Relaxed structures: Fm-3m CaF2(111) on P42/mnm MnF2(100)

5 cells of CaF2(111) on 4 of MnF2(100), with [1-21] along [001]; the film is strained by +0.8% and −1.0% in the plane and +0.1% along its normal. The learned potential PET-MAD placed the film on the substrate, for up to three pairs of terminations. DFT then relaxed up to 6 Å on each side of the interface, with the rest of the substrate held and the rest of the film rigid, and the same atoms of each slab alone.

The interface (30 Ca, 124 F and 32 Mn atoms), relaxed in r2SCAN+rVV10:
186
Lattice="-6.5793 0 0 -3.2897 -9.6708 0 0 0 50.4" pbc="T T F"
F -6.579 -8.201 6.558
F -3.29 -8.201 6.558
F -6.579 -3.366 6.558
F -3.29 -3.366 6.558
Mn -8.224 -7.253 7.506
Mn -4.934 -7.253 7.506
Mn -4.934 -2.418 7.506
Mn -1.645 -2.418 7.506
F -6.579 -6.305 8.454
F -3.29 -6.305 8.454
F -6.579 -1.47 8.454
F -3.29 -1.47 8.454
F -8.224 -8.723 8.976
F -4.934 -8.723 8.976
F -4.934 -3.887 8.976
F -1.645 -3.887 8.976
Mn -6.579 -4.835 9.924
Mn -3.29 -4.835 9.924
Mn -3.29 0 9.924
Mn 0 0 9.924
F -8.224 -5.784 10.872
F -4.934 -5.784 10.872
F -4.934 -0.948 10.872
F -1.645 -0.948 10.872
F -6.579 -8.201 11.393
F -3.29 -8.201 11.393
F -6.579 -3.366 11.393
F -3.29 -3.366 11.393
Mn -8.224 -7.253 12.341
Mn -4.934 -7.253 12.341
Mn -4.934 -2.418 12.341
Mn -1.645 -2.418 12.341
F -6.579 -6.305 13.29
F -3.29 -6.305 13.29
F -6.579 -1.47 13.29
F -3.29 -1.47 13.29
F -8.224 -8.723 13.811
F -4.934 -8.723 13.811
F -4.934 -3.887 13.811
F -1.645 -3.887 13.811
Mn -6.579 -4.835 14.759
Mn -3.29 -4.835 14.759
Mn -3.29 0 14.759
Mn 0 0 14.759
F -8.224 -5.784 15.707
F -4.934 -5.784 15.707
F -4.934 -0.948 15.707
F -1.645 -0.948 15.707
F -6.579 -8.201 16.229
F -3.29 -8.201 16.229
F -6.579 -3.366 16.229
F -3.29 -3.366 16.229
Mn -8.224 -7.253 17.177
Mn -4.934 -7.253 17.177
Mn -4.934 -2.418 17.177
Mn -1.645 -2.418 17.177
F -6.579 -6.305 18.125
F -3.29 -6.305 18.125
F -6.579 -1.47 18.125
F -3.29 -1.47 18.125
F -8.224 -8.723 18.647
F -4.934 -8.723 18.647
F -4.934 -3.887 18.647
F -1.645 -3.887 18.647
Mn -6.579 -4.835 19.595
Mn -3.29 -4.835 19.595
Mn -3.29 0 19.595
Mn 0 0 19.595
F -8.22 -5.792 20.533
F -4.939 -5.79 20.544
F -4.937 -0.951 20.536
F -1.645 -0.961 20.528
F -6.583 -3.361 21.05
F -6.579 -8.223 21.098
F -3.297 -8.197 21.065
F -3.289 -3.393 21.089
Mn -8.231 -7.253 22.003
Mn -4.929 -7.234 22.031
Mn -4.946 -2.415 22.006
Mn -1.642 -2.424 22.005
F -3.269 -6.252 22.938
F -6.594 -1.449 22.94
F -3.29 -1.433 22.888
F -6.598 -6.315 22.973
F -4.902 -8.71 23.489
F -4.983 -3.883 23.464
F -1.573 -3.871 23.518
F -8.314 -8.649 23.558
Mn -6.618 -9.649 24.35
Mn -3.282 -4.781 24.394
Mn -6.548 -4.865 24.461
Mn -0.041 -0.038 24.46
F -4.94 -1.052 25.248
F -4.878 -5.852 25.298
F -1.731 -0.934 25.385
F -8.182 -5.684 25.536
F -3.377 -3.388 25.883
F -6.53 -8.314 25.95
F -6.353 -3.78 26.382
F -3.203 -8.936 26.476
Ca -8.2 -7.546 27.253
Ca -5.256 -1.932 27.269
Ca -5.201 -9.555 27.407
Ca -1.883 -3.957 27.425
Ca -5.076 -5.504 27.508
F -2.998 -5.897 27.752
F -0.884 -1.868 27.995
F -4.103 -0.091 28.023
F -7.152 -5.705 28.189
F -5.033 -7.588 28.281
F -4.122 -3.559 28.279
F -8.531 -7.728 29.553
F -1.87 -3.774 29.723
F -5.291 -1.788 29.696
F -1.909 -0.003 29.733
F -5.162 -5.581 29.878
Ca -4.145 -7.609 30.449
Ca -7.428 -9.586 30.465
Ca -7.388 -5.718 30.507
Ca -0.825 -1.84 30.521
Ca -4.095 -3.729 30.556
F -9.607 -9.537 31.288
F -6.344 -7.658 31.251
F -2.97 -5.73 31.286
F -6.322 -3.735 31.319
F -3.042 -1.828 31.294
F -7.391 -9.565 32.846
F -4.101 -7.631 32.846
F -7.391 -5.697 32.846
F -4.101 -3.762 32.846
F -0.811 -1.828 32.846
Ca -9.59 -9.565 33.632
Ca -6.301 -7.631 33.632
Ca -3.011 -5.697 33.632
Ca -6.301 -3.763 33.632
Ca -3.011 -1.829 33.632
F -5.211 -9.565 34.418
F -8.501 -7.631 34.418
F -5.211 -5.697 34.418
F -1.921 -3.763 34.418
F -5.211 -1.829 34.418
F -9.584 -9.565 35.983
F -6.294 -7.631 35.983
F -3.005 -5.697 35.983
F -6.294 -3.762 35.983
F -3.005 -1.828 35.983
Ca -5.204 -9.565 36.769
Ca -8.494 -7.631 36.769
Ca -5.204 -5.697 36.769
Ca -1.914 -3.763 36.769
Ca -5.204 -1.829 36.769
F -7.404 -9.565 37.556
F -4.114 -7.631 37.556
F -7.404 -5.697 37.556
F -4.114 -3.763 37.556
F -0.825 -1.829 37.556
F -5.186 -9.566 39.125
F -8.475 -7.632 39.125
F -5.186 -5.698 39.125
F -1.896 -3.764 39.125
F -5.186 -1.83 39.125
Ca -7.386 -9.566 39.916
Ca -4.096 -7.632 39.916
Ca -7.386 -5.697 39.916
Ca -4.096 -3.763 39.916
Ca -0.807 -1.829 39.916
F -9.58 -9.566 40.702
F -6.291 -7.632 40.702
F -3.001 -5.698 40.702
F -6.291 -3.764 40.702
F -3.001 -1.829 40.702
F -7.361 -9.564 42.244
F -4.071 -7.63 42.244
F -7.361 -5.696 42.244
F -4.071 -3.761 42.244
F -0.782 -1.827 42.244
Ca -9.56 -9.566 43.036
Ca -6.271 -7.631 43.036
Ca -2.981 -5.697 43.036
Ca -6.271 -3.763 43.036
Ca -2.981 -1.829 43.036
F -5.171 -9.562 43.848
F -8.461 -7.628 43.848
F -5.171 -5.694 43.848
F -1.881 -3.76 43.848
F -5.171 -1.825 43.848

The strained slab of Fm-3m CaF2(111) alone (30 Ca and 60 F atoms), relaxed in r2SCAN+rVV10:
90
Lattice="-6.5793 0 0 -3.2897 -9.6708 0 0 0 30.72" pbc="T T F"
F -9.619 -9.569 6.736
F -6.33 -7.635 6.737
F -3.04 -5.7 6.736
F -6.33 -3.766 6.737
F -3.04 -1.832 6.736
Ca -5.232 -9.569 7.535
Ca -8.521 -7.634 7.535
Ca -5.232 -5.7 7.535
Ca -1.942 -3.766 7.535
Ca -5.231 -1.831 7.535
F -7.429 -9.568 8.325
F -4.14 -7.634 8.324
F -7.43 -5.7 8.325
F -4.14 -3.766 8.325
F -0.85 -1.832 8.325
F -5.215 -9.568 9.866
F -8.505 -7.634 9.866
F -5.215 -5.7 9.866
F -1.925 -3.766 9.866
F -5.215 -1.831 9.866
Ca -7.412 -9.567 10.657
Ca -4.122 -7.633 10.657
Ca -7.412 -5.699 10.657
Ca -4.122 -3.765 10.657
Ca -0.832 -1.831 10.657
F -9.608 -9.568 11.44
F -6.318 -7.634 11.44
F -3.029 -5.699 11.44
F -6.319 -3.765 11.44
F -3.029 -1.831 11.44
F -7.393 -9.566 13.005
F -4.103 -7.632 13.005
F -7.393 -5.698 13.005
F -4.103 -3.764 13.005
F -0.814 -1.83 13.005
Ca -9.593 -9.567 13.792
Ca -6.303 -7.633 13.792
Ca -3.013 -5.699 13.792
Ca -6.303 -3.764 13.792
Ca -3.013 -1.83 13.792
F -5.213 -9.567 14.578
F -8.503 -7.633 14.578
F -5.213 -5.699 14.578
F -1.924 -3.764 14.578
F -5.213 -1.83 14.578
F -9.586 -9.566 16.143
F -6.296 -7.632 16.143
F -3.007 -5.698 16.143
F -6.296 -3.764 16.143
F -3.007 -1.83 16.143
Ca -5.206 -9.567 16.929
Ca -8.496 -7.633 16.929
Ca -5.206 -5.699 16.929
Ca -1.917 -3.764 16.929
Ca -5.206 -1.83 16.929
F -7.406 -9.567 17.715
F -4.117 -7.633 17.715
F -7.406 -5.699 17.715
F -4.117 -3.764 17.715
F -0.827 -1.83 17.715
F -5.188 -9.568 19.285
F -8.477 -7.634 19.285
F -5.188 -5.7 19.285
F -1.898 -3.766 19.285
F -5.188 -1.831 19.285
Ca -7.388 -9.567 20.076
Ca -4.099 -7.633 20.076
Ca -7.388 -5.699 20.076
Ca -4.099 -3.765 20.076
Ca -0.809 -1.831 20.076
F -9.583 -9.568 20.862
F -6.293 -7.633 20.862
F -3.003 -5.699 20.862
F -6.293 -3.765 20.862
F -3.003 -1.831 20.862
F -7.363 -9.566 22.403
F -4.074 -7.631 22.403
F -7.363 -5.697 22.403
F -4.074 -3.763 22.403
F -0.784 -1.829 22.403
Ca -9.562 -9.567 23.196
Ca -6.273 -7.633 23.196
Ca -2.983 -5.699 23.196
Ca -6.273 -3.765 23.196
Ca -2.983 -1.831 23.196
F -5.173 -9.564 24.008
F -8.463 -7.63 24.008
F -5.173 -5.695 24.008
F -1.884 -3.761 24.008
F -5.173 -1.827 24.008
